Relaxed surfaces of Cu2ZnIn2S5 (Cm)

Miller indices refer to the conventional cell with roughly a = 20.5 Å, b = 3.9 Å, c = 5.5 Å, beta = 105.7°. A slab's termination, or an adsorbate's site, needn't be the most stable one. Unless it was free, the lattice is the bulk crystal's, which may come from another functional.

A (010) slab with H added as an adsorbate (8 Cu, 1 H, 8 In, 20 S and 4 Zn atoms, net moment 0.2 μB), relaxed in r2SCAN with the first 20 atoms held:
41
Lattice="5.4766 0 0 -0.0013 19.5082 0 0 0 20.2056" pbc="T T F"
S 1.133 1.962 5.683
S 1.179 5.843 5.728
S 1.48 9.596 5.657
S 1.532 13.614 5.683
S 1.428 17.729 5.893
Cu 0.297 3.89 6.41
Zn 0.287 7.819 6.382
Cu 0.3 0.055 6.493
In 0.417 15.634 6.451
In 0.476 11.575 6.556
In 2.566 1.907 7.598
In 2.683 5.833 7.628
Cu 2.571 9.813 7.703
Cu 2.635 13.673 7.745
Zn 2.677 17.719 7.841
S 4.048 7.932 7.884
S 3.93 11.724 7.89
S 3.935 15.618 7.94
S 4.142 3.871 7.978
S 4.115 19.502 8.014
S 1.263 5.861 9.727
S 1.357 9.694 9.695
S 1.368 13.633 9.72
S 1.212 1.983 9.793
S 1.309 17.702 9.807
Cu 5.415 3.961 9.922
Zn 5.388 7.779 9.872
Cu 5.345 0.087 9.992
In 5.314 11.612 10.089
In 5.417 15.626 10.077
In 3.205 1.99 11.211
Cu 3.023 9.752 11.22
Cu 3.007 13.719 11.276
Zn 3.026 17.675 11.314
S 4.128 7.908 11.755
S 4.285 4.012 11.907
In 2.642 5.943 11.891
S 3.735 11.741 11.908
S 3.889 15.662 11.956
S 4.208 19.447 12.003
H 1.529 5.859 13.192

A (010) slab with H added as an adsorbate (8 Cu, 1 H, 8 In, 20 S and 4 Zn atoms, net moment 0.3 μB), relaxed in r2SCAN with the first 20 atoms held:
41
Lattice="5.4766 0 0 -0.0013 19.5082 0 0 0 20.2056" pbc="T T F"
S 1.133 1.962 5.683
S 1.179 5.843 5.728
S 1.48 9.596 5.657
S 1.532 13.614 5.683
S 1.428 17.729 5.893
Cu 0.297 3.89 6.41
Zn 0.287 7.819 6.382
Cu 0.3 0.055 6.493
In 0.417 15.634 6.451
In 0.476 11.575 6.556
In 2.566 1.907 7.598
In 2.683 5.833 7.628
Cu 2.571 9.813 7.703
Cu 2.635 13.673 7.745
Zn 2.677 17.719 7.841
S 4.048 7.932 7.884
S 3.93 11.724 7.89
S 3.935 15.618 7.94
S 4.142 3.871 7.978
S 4.115 19.502 8.014
S 1.411 9.701 9.722
S 1.194 1.994 9.821
S 1.222 5.845 9.791
S 1.396 13.654 9.758
S 1.327 17.717 9.838
Zn 5.441 7.887 9.888
Cu 5.305 0.093 10.003
Cu 5.306 3.956 10.012
In 5.371 11.635 9.954
In 5.409 15.662 10.061
In 3.419 5.804 11.033
In 3.186 1.853 11.201
Cu 3.018 9.59 11.235
Cu 2.979 13.807 11.313
Zn 3.022 17.611 11.351
S 4.287 7.936 11.9
S 3.659 11.709 11.854
S 3.968 15.643 12.034
S 4.223 19.366 12.054
S 4.312 3.783 12.154
H 4.586 11.702 12.84

A (010) slab (8 Cu, 8 In, 20 S and 4 Zn atoms), relaxed in r2SCAN with the first 20 atoms held:
40
Lattice="5.4766 0 0 -0.0013 19.5082 0 0 0 20.2056" pbc="T T F"
S 1.133 1.962 5.683
S 1.179 5.843 5.728
S 1.48 9.596 5.657
S 1.532 13.614 5.683
S 1.428 17.729 5.893
Cu 0.297 3.89 6.41
Zn 0.287 7.819 6.382
Cu 0.3 0.055 6.493
In 0.417 15.634 6.451
In 0.476 11.575 6.556
In 2.566 1.907 7.598
In 2.683 5.833 7.628
Cu 2.571 9.813 7.703
Cu 2.635 13.673 7.745
Zn 2.677 17.719 7.841
S 4.048 7.932 7.884
S 3.93 11.724 7.89
S 3.935 15.618 7.94
S 4.142 3.871 7.978
S 4.115 19.502 8.014
S 1.378 9.744 9.693
S 1.402 13.622 9.727
S 1.193 1.97 9.817
S 1.198 5.859 9.766
S 1.31 17.685 9.821
Zn 5.42 7.959 9.861
Cu 5.304 0.057 10.004
Cu 5.363 3.914 9.962
In 5.304 11.656 10.11
In 5.422 15.586 10.079
In 3.218 1.824 11.145
Cu 3.04 9.804 11.214
In 3.151 5.88 11.26
Cu 3.037 13.648 11.29
Zn 3.026 17.577 11.324
S 4.174 7.968 11.811
S 4.274 3.862 12.027
S 3.868 11.716 12.021
S 3.918 15.601 11.977
S 4.219 19.355 12.052

A (010) slab (8 Cu, 8 In, 20 S and 4 Zn atoms), relaxed in HSE06+D4 with the first 20 atoms held:
40
Lattice="5.4766 0 0 -0.0013 19.5082 0 0 0 20.2056" pbc="T T F"
S 1.133 1.962 5.683
S 1.179 5.843 5.728
S 1.48 9.596 5.657
S 1.532 13.614 5.683
S 1.428 17.729 5.893
Cu 0.297 3.89 6.41
Zn 0.287 7.819 6.382
Cu 0.3 0.055 6.493
In 0.417 15.634 6.451
In 0.476 11.575 6.556
In 2.566 1.907 7.598
In 2.683 5.833 7.628
Cu 2.571 9.813 7.703
Cu 2.635 13.673 7.745
Zn 2.677 17.719 7.841
S 4.048 7.932 7.884
S 3.93 11.724 7.89
S 3.935 15.618 7.94
S 4.142 3.871 7.978
S 4.115 19.502 8.014
S 1.215 5.884 9.737
S 1.341 9.766 9.67
S 1.348 13.628 9.698
S 1.212 1.971 9.787
Zn 5.41 7.972 9.846
S 1.308 17.658 9.801
Cu 5.412 3.926 9.932
Cu 5.349 0.029 9.978
In 5.29 11.664 10.089
In 5.409 15.593 10.055
In 3.179 1.842 11.151
In 3.138 5.886 11.224
Cu 2.999 9.797 11.205
Cu 2.998 13.651 11.271
Zn 3.014 17.591 11.317
S 4.174 7.935 11.798
S 3.929 15.619 11.944
S 4.236 3.875 11.986
S 3.88 11.717 11.989
S 4.2 19.395 12.02

A (010) slab with H added as an adsorbate (8 Cu, 1 H, 8 In, 20 S and 4 Zn atoms, net moment 1 μB), relaxed in HSE06+D4 with the first 20 atoms held:
41
Lattice="5.4766 0 0 -0.0013 19.5082 0 0 0 20.2056" pbc="T T F"
S 1.133 1.962 5.683
S 1.179 5.843 5.728
S 1.48 9.596 5.657
S 1.532 13.614 5.683
S 1.428 17.729 5.893
Cu 0.297 3.89 6.41
Zn 0.287 7.819 6.382
Cu 0.3 0.055 6.493
In 0.417 15.634 6.451
In 0.476 11.575 6.556
In 2.566 1.907 7.598
In 2.683 5.833 7.628
Cu 2.571 9.813 7.703
Cu 2.635 13.673 7.745
Zn 2.677 17.719 7.841
S 4.048 7.932 7.884
S 3.93 11.724 7.89
S 3.935 15.618 7.94
S 4.142 3.871 7.978
S 4.115 19.502 8.014
S 1.264 5.867 9.714
S 1.318 9.711 9.704
S 1.304 13.652 9.692
S 1.231 1.981 9.785
Zn 5.367 7.737 9.841
S 1.314 17.685 9.799
Cu 5.417 3.955 9.914
Cu 5.356 0.079 9.98
In 5.305 11.66 10.036
In 5.398 15.668 10.045
In 3.193 1.967 11.187
Cu 2.981 9.732 11.224
Cu 2.952 13.76 11.24
Zn 3.016 17.679 11.321
S 4.031 7.856 11.686
S 3.682 11.736 11.819
S 4.249 3.988 11.914
In 2.581 5.84 11.868
S 3.919 15.665 11.938
S 4.197 19.455 12.007
H 1.488 5.87 13.185
